Relaxed structures from a DFT study of S on Cu's site at the coherent twin boundary on (111) in Cu (Fm-3m)

They can include metastable forms and reference structures, such as a clean host or a free molecule. Learned potentials proposed many of the starting structures, and made any amorphous part.

A guest at one site (Cu191S), relaxed in r2SCAN:
192
Lattice="7.5852 -4.3793 0 0 8.7586 0 0 0 33.0426" pbc="T T T"
Cu 5.057 -2.92 2.043
Cu 1.264 -0.729 2.046
Cu 3.792 -0.729 2.046
Cu 6.322 -0.73 2.048
Cu 0 1.46 2.046
Cu 2.528 1.46 2.041
Cu 5.056 1.46 2.046
Cu 1.265 3.649 2.046
Cu 3.792 3.649 2.046
Cu 6.32 3.649 2.048
Cu 0 5.839 2.043
Cu 2.528 5.84 2.048
Cu 5.059 -1.462 4.107
Cu 7.584 -1.459 4.108
Cu 1.263 0.729 4.109
Cu 3.794 0.729 4.109
Cu 6.324 0.729 4.107
Cu 2.528 2.921 4.109
Cu 5.058 2.92 4.108
Cu 7.583 2.917 4.107
Cu 1.263 5.112 4.107
Cu 3.794 5.112 4.107
Cu 6.318 5.109 4.107
Cu 2.528 7.298 4.108
Cu 3.795 -2.186 6.173
Cu 6.323 -2.193 6.173
Cu 2.528 -0.016 6.156
Cu 5.07 -0.008 6.167
Cu 1.25 2.198 6.156
Cu 3.807 2.198 6.156
Cu 6.319 2.186 6.173
Cu 0.004 4.38 6.173
Cu 2.528 4.395 6.167
Cu 5.053 4.38 6.173
Cu 7.571 4.371 6.167
Cu 1.262 6.572 6.173
Cu 5.057 -2.92 8.255
Cu 7.554 -2.921 8.255
Cu 3.81 -0.757 8.255
Cu 6.323 -0.731 8.255
S 2.528 1.46 8.255
Cu 5.088 1.458 8.255
Cu 6.319 3.648 8.255
Cu 1.25 3.678 8.255
Cu 3.807 3.678 8.255
Cu 0 5.839 8.255
Cu 2.528 5.841 8.255
Cu 1.247 8.002 8.255
Cu 3.795 -2.186 10.337
Cu 6.323 -2.193 10.337
Cu 5.07 -0.008 10.343
Cu 6.319 2.186 10.337
Cu 0.004 4.38 10.337
Cu 2.528 4.395 10.343
Cu 5.053 4.38 10.337
Cu 7.571 4.371 10.343
Cu 1.262 6.572 10.337
Cu 2.528 -0.016 10.354
Cu 1.25 2.198 10.354
Cu 3.807 2.198 10.354
Cu 5.059 -1.462 12.403
Cu 7.584 -1.459 12.402
Cu 1.263 0.729 12.401
Cu 3.794 0.729 12.401
Cu 6.324 0.729 12.403
Cu 2.528 2.921 12.401
Cu 5.058 2.92 12.402
Cu 7.583 2.917 12.403
Cu 1.263 5.112 12.403
Cu 3.794 5.112 12.403
Cu 6.318 5.109 12.403
Cu 2.528 7.298 12.402
Cu 5.057 -2.92 14.467
Cu 1.264 -0.729 14.464
Cu 3.792 -0.729 14.464
Cu 6.322 -0.73 14.462
Cu 0 1.46 14.464
Cu 2.528 1.46 14.469
Cu 5.056 1.46 14.464
Cu 1.265 3.649 14.464
Cu 3.792 3.649 14.464
Cu 6.32 3.649 14.462
Cu 0 5.839 14.467
Cu 2.528 5.84 14.462
Cu 3.792 -2.19 16.526
Cu 6.321 -2.189 16.526
Cu 0 0 16.525
Cu 2.528 -0.001 16.528
Cu 5.057 0 16.525
Cu 1.264 2.19 16.528
Cu 3.793 2.19 16.528
Cu 6.321 2.19 16.526
Cu -0.001 4.379 16.526
Cu 2.528 4.38 16.525
Cu 5.057 4.379 16.526
Cu 1.265 6.569 16.526
Cu 6.321 -3.649 18.588
Cu 5.056 -1.46 18.588
Cu 7.584 -1.459 18.588
Cu 1.263 0.729 18.588
Cu 3.793 0.729 18.588
Cu 6.321 0.73 18.588
Cu 2.528 2.921 18.588
Cu 5.058 2.92 18.588
Cu 1.264 5.109 18.588
Cu 3.793 5.109 18.588
Cu 0 7.298 18.588
Cu 2.528 7.298 18.588
Cu 1.264 -0.73 20.649
Cu 3.793 -0.73 20.649
Cu 6.321 -0.73 20.649
Cu 0 1.46 20.649
Cu 2.528 1.46 20.648
Cu 5.057 1.46 20.649
Cu 1.264 3.65 20.649
Cu 3.793 3.65 20.649
Cu 6.321 3.649 20.649
Cu 2.528 5.839 20.649
Cu 5.057 -2.92 20.651
Cu 0 5.839 20.651
Cu 3.792 -2.189 22.711
Cu 6.321 -2.189 22.711
Cu 2.528 0 22.709
Cu 5.058 -0.001 22.71
Cu 1.264 2.19 22.709
Cu 3.793 2.19 22.709
Cu 6.321 2.19 22.711
Cu 0 4.379 22.711
Cu 2.528 4.381 22.71
Cu 5.057 4.379 22.711
Cu 7.584 4.379 22.71
Cu 1.265 6.569 22.711
Cu 6.321 -3.65 24.776
Cu 2.528 -1.459 24.776
Cu 5.057 -1.46 24.776
Cu 1.264 0.73 24.776
Cu 3.793 0.73 24.776
Cu 6.321 0.73 24.776
Cu 0 2.919 24.776
Cu 2.528 2.92 24.776
Cu 5.056 2.919 24.776
Cu 1.264 5.11 24.776
Cu 3.793 5.11 24.776
Cu 0 7.299 24.776
Cu 3.792 -2.189 26.842
Cu 6.321 -2.189 26.842
Cu 2.528 0 26.844
Cu 5.058 -0.001 26.843
Cu 1.264 2.19 26.844
Cu 3.793 2.19 26.844
Cu 6.321 2.19 26.842
Cu 0 4.379 26.842
Cu 2.528 4.381 26.843
Cu 5.057 4.379 26.842
Cu 7.584 4.379 26.843
Cu 1.265 6.569 26.842
Cu 5.057 -2.92 28.902
Cu 1.264 -0.73 28.903
Cu 3.793 -0.73 28.903
Cu 6.321 -0.73 28.904
Cu 0 1.46 28.903
Cu 2.528 1.46 28.905
Cu 5.057 1.46 28.903
Cu 1.264 3.65 28.903
Cu 3.793 3.65 28.903
Cu 6.321 3.649 28.904
Cu 0 5.839 28.902
Cu 2.528 5.839 28.904
Cu 6.321 -3.649 30.965
Cu 5.056 -1.46 30.965
Cu 7.584 -1.459 30.964
Cu 1.263 0.729 30.965
Cu 3.793 0.729 30.965
Cu 6.321 0.73 30.965
Cu 2.528 2.921 30.965
Cu 5.058 2.92 30.964
Cu 1.264 5.109 30.965
Cu 3.793 5.109 30.965
Cu 0 7.298 30.965
Cu 2.528 7.298 30.964
Cu 3.792 -2.19 33.027
Cu 6.321 -2.189 33.027
Cu 0 0 33.028
Cu 2.528 -0.001 33.025
Cu 5.057 0 33.028
Cu 1.264 2.19 33.025
Cu 3.793 2.19 33.025
Cu 6.321 2.19 33.027
Cu -0.001 4.379 33.027
Cu 2.528 4.38 33.028
Cu 5.057 4.379 33.027
Cu 1.265 6.569 33.027

A guest at one site (Cu191S), relaxed in r2SCAN:
192
Lattice="7.5852 -4.3793 0 0 8.7586 0 0 0 33.0426" pbc="T T T"
Cu 5.054 -2.918 2.042
Cu 1.266 -0.731 2.042
Cu 3.796 -0.73 2.044
Cu 6.319 -0.727 2.044
Cu 0 1.461 2.042
Cu 2.531 1.462 2.042
Cu 5.055 1.457 2.044
Cu 3.789 3.649 2.044
Cu 6.32 3.649 2.042
Cu 1.266 3.653 2.044
Cu 0 5.836 2.042
Cu 2.53 5.836 2.044
Cu 6.308 -3.642 4.086
Cu 2.541 -1.467 4.1
Cu 5.062 -1.46 4.112
Cu 1.277 0.737 4.086
Cu 3.79 0.726 4.112
Cu 6.319 0.735 4.112
Cu 0 2.934 4.1
Cu 2.523 2.919 4.112
Cu 5.044 2.912 4.1
Cu 1.266 5.114 4.112
Cu 3.795 5.105 4.112
Cu 0 7.284 4.086
Cu 3.792 -2.189 6.186
Cu 6.306 -2.166 6.185
S 0 0 6.244
Cu 2.556 0.001 6.185
Cu 5.057 0 6.186
Cu 1.279 2.213 6.185
Cu 3.793 2.19 6.186
Cu 6.308 2.165 6.185
Cu 0 4.378 6.186
Cu 2.528 4.379 6.186
Cu 5.029 4.38 6.185
Cu 1.277 6.544 6.185
Cu 5.04 -2.91 8.28
Cu 1.279 -0.739 8.295
Cu 3.791 -0.726 8.265
Cu 6.318 -0.734 8.265
Cu 0 1.477 8.295
Cu 2.545 1.469 8.28
Cu 5.062 1.459 8.265
Cu 1.267 3.645 8.265
Cu 6.306 3.641 8.295
Cu 3.795 3.654 8.265
Cu 0 5.82 8.28
Cu 2.524 5.839 8.265
Cu 3.786 -2.186 10.344
Cu 6.317 -2.191 10.338
Cu 0 0 10.342
Cu 2.529 0.004 10.338
Cu 5.057 0 10.336
Cu 1.268 2.188 10.338
Cu 3.799 2.193 10.344
Cu 6.324 2.187 10.338
Cu 0 4.372 10.344
Cu 2.528 4.379 10.336
Cu 5.056 4.383 10.338
Cu 1.261 6.567 10.338
Cu 6.321 -3.65 12.404
Cu 2.526 -1.459 12.4
Cu 5.058 -1.46 12.398
Cu 1.264 0.73 12.404
Cu 3.792 0.729 12.398
Cu 6.321 0.731 12.398
Cu 0 2.917 12.4
Cu 2.527 2.919 12.398
Cu 5.059 2.921 12.4
Cu 1.264 5.11 12.398
Cu 3.793 5.108 12.398
Cu 0 7.299 12.404
Cu 5.056 -2.919 14.462
Cu 1.264 -0.73 14.465
Cu 3.793 -0.73 14.459
Cu 6.321 -0.729 14.459
Cu 0 1.46 14.465
Cu 2.529 1.46 14.462
Cu 5.056 1.46 14.459
Cu 3.792 3.649 14.459
Cu 6.321 3.649 14.465
Cu 1.264 3.65 14.459
Cu 0 5.839 14.462
Cu 2.529 5.839 14.459
Cu 3.792 -2.189 16.523
Cu 6.32 -2.188 16.523
Cu 0 0 16.526
Cu 2.53 0 16.523
Cu 5.057 0 16.522
Cu 1.265 2.191 16.523
Cu 3.793 2.19 16.523
Cu 6.32 2.188 16.523
Cu 0 4.379 16.523
Cu 2.528 4.379 16.522
Cu 5.055 4.379 16.523
Cu 1.265 6.568 16.523
Cu 6.32 -3.649 18.584
Cu 2.529 -1.46 18.585
Cu 5.056 -1.46 18.585
Cu 1.265 0.73 18.584
Cu 3.793 0.73 18.585
Cu 6.321 0.729 18.585
Cu 0 2.92 18.585
Cu 2.529 2.92 18.585
Cu 5.056 2.919 18.585
Cu 1.264 5.108 18.585
Cu 3.792 5.11 18.585
Cu 0 7.298 18.584
Cu 5.056 -2.919 20.646
Cu 1.264 -0.73 20.645
Cu 3.793 -0.73 20.647
Cu 6.321 -0.73 20.647
Cu 0 1.46 20.645
Cu 2.529 1.46 20.646
Cu 5.056 1.46 20.647
Cu 1.264 3.65 20.647
Cu 3.792 3.649 20.647
Cu 6.321 3.649 20.645
Cu 0 5.838 20.646
Cu 2.529 5.839 20.647
Cu 3.793 -2.19 22.707
Cu 6.321 -2.19 22.707
Cu 0 0 22.708
Cu 2.528 0 22.707
Cu 5.057 0 22.708
Cu 1.265 2.189 22.707
Cu 3.792 2.189 22.707
Cu 6.321 2.189 22.707
Cu 0 4.38 22.707
Cu 2.528 4.379 22.708
Cu 5.057 4.38 22.707
Cu 1.264 6.569 22.707
Cu 6.32 -3.649 24.774
Cu 2.53 -1.46 24.773
Cu 5.057 -1.46 24.773
Cu 1.265 0.73 24.774
Cu 3.792 0.73 24.773
Cu 6.321 0.73 24.773
Cu 0 2.921 24.773
Cu 2.529 2.919 24.773
Cu 5.056 2.919 24.773
Cu 1.264 5.109 24.773
Cu 3.793 5.11 24.773
Cu 0 7.298 24.774
Cu 3.793 -2.19 26.84
Cu 6.321 -2.189 26.839
Cu 0 0 26.841
Cu 2.529 0 26.839
Cu 5.057 0 26.838
Cu 1.264 2.19 26.839
Cu 3.792 2.19 26.84
Cu 6.321 2.189 26.839
Cu 0 4.38 26.84
Cu 2.528 4.379 26.838
Cu 5.056 4.379 26.839
Cu 1.264 6.569 26.839
Cu 5.056 -2.919 28.9
Cu 1.265 -0.73 28.9
Cu 3.793 -0.729 28.9
Cu 6.32 -0.73 28.9
Cu 0 1.46 28.9
Cu 2.529 1.46 28.9
Cu 5.057 1.459 28.9
Cu 1.265 3.649 28.9
Cu 3.792 3.65 28.9
Cu 6.321 3.649 28.9
Cu 0 5.838 28.9
Cu 2.528 5.839 28.9
Cu 6.32 -3.649 30.961
Cu 2.528 -1.46 30.962
Cu 5.056 -1.46 30.962
Cu 1.265 0.73 30.961
Cu 3.793 0.731 30.962
Cu 6.322 0.729 30.962
Cu 0 2.919 30.962
Cu 2.529 2.919 30.962
Cu 5.057 2.92 30.962
Cu 1.263 5.109 30.962
Cu 3.792 5.11 30.962
Cu 0 7.298 30.961
Cu 3.792 -2.189 33.026
Cu 6.321 -2.19 33.024
Cu 0 0 33.018
Cu 2.528 0 33.024
Cu 5.057 0 33.02
Cu 1.264 2.19 33.024
Cu 3.793 2.19 33.026
Cu 6.321 2.19 33.024
Cu 0 4.379 33.026
Cu 2.528 4.379 33.02
Cu 5.057 4.379 33.024
Cu 1.264 6.569 33.024

A guest at one site (Cu191S), relaxed in r2SCAN:
192
Lattice="7.5852 -4.3793 0 0 8.7586 0 0 0 33.0426" pbc="T T T"
Cu 7.571 -2.911 2.021
Cu 3.807 -0.738 2.035
Cu 6.326 -0.73 2.047
Cu 2.543 1.468 2.021
Cu 5.054 1.455 2.047
Cu 7.583 1.464 2.047
Cu 3.787 3.65 2.047
Cu 6.307 3.641 2.035
Cu 1.264 3.666 2.035
Cu 2.531 5.843 2.047
Cu 5.059 5.835 2.047
Cu 1.264 8.012 2.021
Cu 5.056 -1.459 4.123
Cu 7.57 -1.435 4.122
S 1.264 0.73 4.14
Cu 3.821 0.73 4.122
Cu 6.321 0.73 4.123
Cu 2.543 2.944 4.122
Cu 5.057 2.92 4.123
Cu 7.571 2.894 4.122
Cu 1.264 5.108 4.123
Cu 3.793 5.109 4.123
Cu 6.292 5.11 4.122
Cu 2.542 7.274 4.122
Cu 6.306 -2.181 6.209
Cu 2.543 -0.009 6.223
Cu 5.054 0.005 6.197
Cu 7.582 -0.005 6.197
Cu 1.264 2.207 6.223
Cu 3.808 2.199 6.209
Cu 6.327 2.189 6.197
Cu 2.531 4.375 6.197
Cu 5.059 4.384 6.197
Cu 7.57 4.371 6.223
Cu 1.264 6.551 6.209
Cu 3.787 6.569 6.197
Cu 7.583 -2.918 8.272
Cu 3.794 -0.731 8.273
Cu 6.319 -0.727 8.271
Cu 2.53 1.461 8.272
Cu 5.061 1.46 8.271
Cu 7.583 1.456 8.271
Cu 6.319 3.649 8.273
Cu 1.264 3.651 8.273
Cu 3.795 3.653 8.271
Cu 2.53 5.836 8.271
Cu 5.053 5.839 8.271
Cu 1.264 8.026 8.272
Cu 3.791 -2.189 10.338
Cu 6.321 -2.19 10.335
Cu 0.001 0 10.341
Cu 2.528 0 10.341
Cu 5.055 0.001 10.338
Cu 1.264 2.189 10.341
Cu 3.793 2.19 10.335
Cu 6.323 2.191 10.338
Cu 0 4.377 10.338
Cu 2.528 4.377 10.338
Cu 5.059 4.381 10.338
Cu 1.264 6.569 10.335
Cu 6.321 -3.649 12.4
Cu 2.528 -1.46 12.4
Cu 5.057 -1.46 12.397
Cu 1.264 0.73 12.402
Cu 3.792 0.73 12.4
Cu 6.321 0.73 12.396
Cu 0 2.919 12.4
Cu 2.529 2.919 12.4
Cu 5.057 2.92 12.397
Cu 1.264 5.109 12.397
Cu 3.793 5.109 12.396
Cu 0.001 7.299 12.4
Cu 5.056 -2.92 14.459
Cu 1.264 -0.73 14.461
Cu 3.793 -0.73 14.46
Cu 6.321 -0.729 14.459
Cu 0 1.46 14.461
Cu 2.529 1.46 14.461
Cu 5.057 1.46 14.459
Cu 3.793 3.65 14.459
Cu 6.32 3.649 14.46
Cu 1.264 3.65 14.46
Cu 0 5.839 14.459
Cu 2.529 5.839 14.459
Cu 3.793 -2.19 16.522
Cu 6.321 -2.189 16.521
Cu -0.001 0 16.521
Cu 2.529 0 16.521
Cu 5.057 -0.001 16.522
Cu 1.264 2.19 16.521
Cu 3.793 2.19 16.521
Cu 6.32 2.189 16.522
Cu 0 4.38 16.522
Cu 2.528 4.38 16.522
Cu 5.056 4.379 16.522
Cu 1.264 6.568 16.521
Cu 6.32 -3.649 18.582
Cu 2.528 -1.461 18.582
Cu 5.057 -1.46 18.583
Cu 1.264 0.73 18.582
Cu 3.793 0.73 18.582
Cu 6.321 0.73 18.584
Cu -0.001 2.92 18.582
Cu 2.529 2.92 18.582
Cu 5.056 2.919 18.583
Cu 1.264 5.11 18.583
Cu 3.793 5.109 18.584
Cu 0 7.298 18.582
Cu 5.057 -2.919 20.644
Cu 1.264 -0.73 20.644
Cu 3.793 -0.73 20.643
Cu 6.32 -0.73 20.644
Cu 0 1.46 20.644
Cu 2.529 1.46 20.644
Cu 5.057 1.46 20.644
Cu 1.264 3.65 20.643
Cu 3.793 3.649 20.644
Cu 6.321 3.649 20.643
Cu 0 5.839 20.644
Cu 2.528 5.839 20.644
Cu 3.793 -2.189 22.704
Cu 6.32 -2.189 22.705
Cu 0 0 22.705
Cu 2.528 0 22.705
Cu 5.057 0 22.704
Cu 1.264 2.19 22.705
Cu 3.794 2.19 22.705
Cu 6.321 2.19 22.704
Cu 0 4.379 22.704
Cu 2.528 4.379 22.704
Cu 5.057 4.379 22.704
Cu 1.264 6.568 22.705
Cu 6.321 -3.649 24.77
Cu 2.528 -1.46 24.77
Cu 5.056 -1.459 24.771
Cu 1.264 0.73 24.772
Cu 3.793 0.73 24.77
Cu 6.321 0.73 24.769
Cu -0.001 2.92 24.77
Cu 2.529 2.92 24.77
Cu 5.057 2.92 24.771
Cu 1.264 5.109 24.771
Cu 3.793 5.109 24.769
Cu 0 7.298 24.77
Cu 3.792 -2.19 26.837
Cu 6.32 -2.189 26.836
Cu -0.001 0 26.837
Cu 2.529 0 26.837
Cu 5.057 0.001 26.837
Cu 1.264 2.19 26.837
Cu 3.794 2.19 26.836
Cu 6.322 2.189 26.837
Cu -0.001 4.379 26.837
Cu 2.529 4.379 26.837
Cu 5.057 4.38 26.837
Cu 1.264 6.568 26.836
Cu 5.056 -2.918 28.898
Cu 1.264 -0.731 28.896
Cu 3.792 -0.73 28.898
Cu 6.32 -0.73 28.898
Cu -0.001 1.46 28.896
Cu 2.529 1.46 28.896
Cu 5.057 1.461 28.898
Cu 1.264 3.649 28.898
Cu 3.794 3.649 28.898
Cu 6.321 3.65 28.898
Cu 0.001 5.838 28.898
Cu 2.528 5.838 28.898
Cu 6.321 -3.649 30.959
Cu 2.528 -1.46 30.959
Cu 5.056 -1.459 30.962
Cu 1.264 0.73 30.953
Cu 3.793 0.73 30.959
Cu 6.321 0.73 30.956
Cu 0 2.919 30.959
Cu 2.528 2.919 30.959
Cu 5.057 2.92 30.962
Cu 1.264 5.108 30.962
Cu 3.793 5.109 30.956
Cu 0 7.299 30.959
Cu 6.318 -2.188 33.02
Cu 2.53 -0.001 33.019
Cu 5.06 0 33.021
Cu 7.583 0.003 33.021
Cu 1.264 2.191 33.019
Cu 3.795 2.191 33.02
Cu 6.319 2.187 33.021
Cu 2.53 4.382 33.021
Cu 5.053 4.38 33.021
Cu 7.584 4.378 33.019
Cu 1.264 6.566 33.02
Cu 3.794 6.566 33.021

A guest at one site (Cu191S), relaxed in r2SCAN:
192
Lattice="7.5852 -4.3793 0 0 8.7586 0 0 0 33.0426" pbc="T T T"
Cu 5.057 -2.92 2.059
Cu 7.556 -2.92 2.059
Cu 3.807 -0.755 2.059
Cu 6.321 -0.73 2.059
S 2.528 1.46 2.058
Cu 5.086 1.46 2.059
Cu 6.321 3.649 2.059
Cu 1.25 3.674 2.059
Cu 3.807 3.674 2.059
Cu 0 5.839 2.059
Cu 2.528 5.839 2.059
Cu 1.25 8.004 2.059
Cu 6.323 -3.645 4.134
Cu 5.051 -1.46 4.134
Cu 7.571 -1.451 4.146
Cu 6.318 0.735 4.134
Cu 5.071 2.928 4.146
Cu 1.261 5.105 4.134
Cu 3.795 5.105 4.134
Cu 0.005 7.299 4.134
Cu 2.528 7.282 4.146
Cu 1.25 0.722 4.16
Cu 3.807 0.722 4.16
Cu 2.528 2.936 4.16
Cu 6.318 -2.19 6.202
Cu 2.528 -0.002 6.204
Cu 5.059 -0.002 6.203
Cu 7.584 0.003 6.202
Cu 1.263 2.191 6.204
Cu 3.794 2.191 6.204
Cu 6.324 2.189 6.202
Cu 2.528 4.382 6.203
Cu 5.058 4.382 6.202
Cu 7.583 4.378 6.203
Cu 1.262 6.566 6.202
Cu 3.795 6.566 6.202
Cu 5.057 -2.92 8.272
Cu 1.264 -0.73 8.269
Cu 3.792 -0.73 8.269
Cu 6.321 -0.73 8.266
Cu 0 1.46 8.269
Cu 2.528 1.46 8.275
Cu 5.057 1.46 8.269
Cu 1.264 3.649 8.269
Cu 3.793 3.649 8.269
Cu 6.321 3.649 8.266
Cu 0 5.839 8.272
Cu 2.528 5.839 8.266
Cu 6.321 -2.189 10.334
Cu 0 0 10.334
Cu 2.528 -0.001 10.338
Cu 5.057 0 10.334
Cu 7.584 0 10.334
Cu 1.263 2.19 10.338
Cu 3.793 2.19 10.338
Cu 6.321 2.191 10.334
Cu 2.528 4.379 10.334
Cu 5.058 4.379 10.334
Cu 1.265 6.568 10.334
Cu 3.792 6.568 10.334
Cu 6.321 -3.649 12.395
Cu 5.056 -1.46 12.395
Cu 7.584 -1.459 12.396
Cu 1.264 0.73 12.396
Cu 3.793 0.73 12.396
Cu 6.321 0.73 12.395
Cu 2.528 2.92 12.396
Cu 5.058 2.92 12.396
Cu 1.264 5.109 12.395
Cu 3.793 5.109 12.395
Cu 0 7.299 12.395
Cu 2.528 7.298 12.396
Cu 5.057 -2.92 14.458
Cu 1.264 -0.73 14.457
Cu 3.793 -0.73 14.457
Cu 6.321 -0.73 14.456
Cu 0 1.46 14.457
Cu 2.528 1.46 14.456
Cu 5.057 1.46 14.457
Cu 1.264 3.65 14.457
Cu 3.793 3.65 14.457
Cu 6.321 3.649 14.456
Cu 0 5.839 14.458
Cu 2.528 5.839 14.456
Cu 3.792 -2.19 16.519
Cu 6.321 -2.189 16.519
Cu 2.528 0 16.518
Cu 5.058 -0.001 16.518
Cu 1.264 2.19 16.518
Cu 3.793 2.19 16.518
Cu 6.321 2.19 16.519
Cu 0 4.379 16.519
Cu 2.528 4.381 16.518
Cu 5.057 4.379 16.519
Cu 7.584 4.379 16.518
Cu 1.265 6.569 16.519
Cu 6.321 -3.65 18.58
Cu 2.528 -1.46 18.58
Cu 5.057 -1.46 18.58
Cu 1.264 0.73 18.58
Cu 3.793 0.73 18.58
Cu 6.321 0.729 18.58
Cu 0 2.92 18.58
Cu 2.528 2.92 18.58
Cu 5.057 2.92 18.58
Cu 1.265 5.11 18.58
Cu 3.792 5.11 18.58
Cu -0.001 7.299 18.58
Cu 5.057 -2.92 20.64
Cu 1.264 -0.731 20.642
Cu 3.793 -0.731 20.642
Cu 6.321 -0.73 20.641
Cu -0.001 1.46 20.642
Cu 2.528 1.46 20.643
Cu 5.058 1.46 20.642
Cu 1.264 3.65 20.642
Cu 3.793 3.65 20.642
Cu 6.321 3.65 20.641
Cu 0 5.839 20.64
Cu 2.528 5.839 20.641
Cu 6.32 -2.189 22.701
Cu 0 0 22.702
Cu 2.528 -0.001 22.703
Cu 5.057 0 22.702
Cu 7.584 0 22.701
Cu 1.263 2.19 22.703
Cu 3.793 2.19 22.703
Cu 6.322 2.191 22.701
Cu 2.528 4.379 22.702
Cu 5.058 4.38 22.701
Cu 1.264 6.568 22.701
Cu 3.792 6.568 22.701
Cu 6.321 -3.648 24.768
Cu 5.056 -1.46 24.768
Cu 7.584 -1.459 24.768
Cu 1.264 0.73 24.768
Cu 3.793 0.73 24.768
Cu 6.321 0.731 24.768
Cu 2.528 2.92 24.768
Cu 5.058 2.92 24.768
Cu 1.263 5.108 24.768
Cu 3.794 5.108 24.768
Cu 0.001 7.298 24.768
Cu 2.528 7.297 24.768
Cu 6.321 -2.188 26.835
Cu 0 0 26.834
Cu 2.528 -0.001 26.833
Cu 5.056 0 26.834
Cu 7.584 0 26.835
Cu 1.263 2.19 26.833
Cu 3.793 2.19 26.833
Cu 6.321 2.191 26.835
Cu 2.528 4.379 26.834
Cu 5.058 4.379 26.835
Cu 1.265 6.568 26.835
Cu 3.792 6.568 26.835
Cu 5.057 -2.92 28.892
Cu 1.264 -0.73 28.895
Cu 3.793 -0.73 28.895
Cu 6.32 -0.73 28.898
Cu 0 1.46 28.895
Cu 2.528 1.46 28.889
Cu 5.057 1.46 28.895
Cu 1.264 3.649 28.895
Cu 3.793 3.649 28.895
Cu 6.321 3.65 28.898
Cu 0 5.839 28.892
Cu 2.528 5.838 28.898
Cu 5.058 -1.463 30.957
Cu 7.583 -1.458 30.956
Cu 1.263 0.729 30.955
Cu 3.794 0.729 30.955
Cu 6.324 0.73 30.957
Cu 2.528 2.921 30.955
Cu 5.059 2.921 30.956
Cu 7.584 2.917 30.957
Cu 1.262 5.112 30.957
Cu 3.794 5.112 30.957
Cu 6.318 5.109 30.957
Cu 2.528 7.296 30.956
Cu 3.795 -2.185 33.026
Cu 6.323 -2.194 33.026
Cu 2.528 -0.017 33
Cu 5.071 -0.008 33.014
Cu 1.25 2.198 33
Cu 3.807 2.198 33
Cu 6.319 2.185 33.026
Cu 0.005 4.38 33.026
Cu 2.528 4.396 33.014
Cu 5.051 4.38 33.026
Cu 7.57 4.371 33.014
Cu 1.261 6.573 33.026
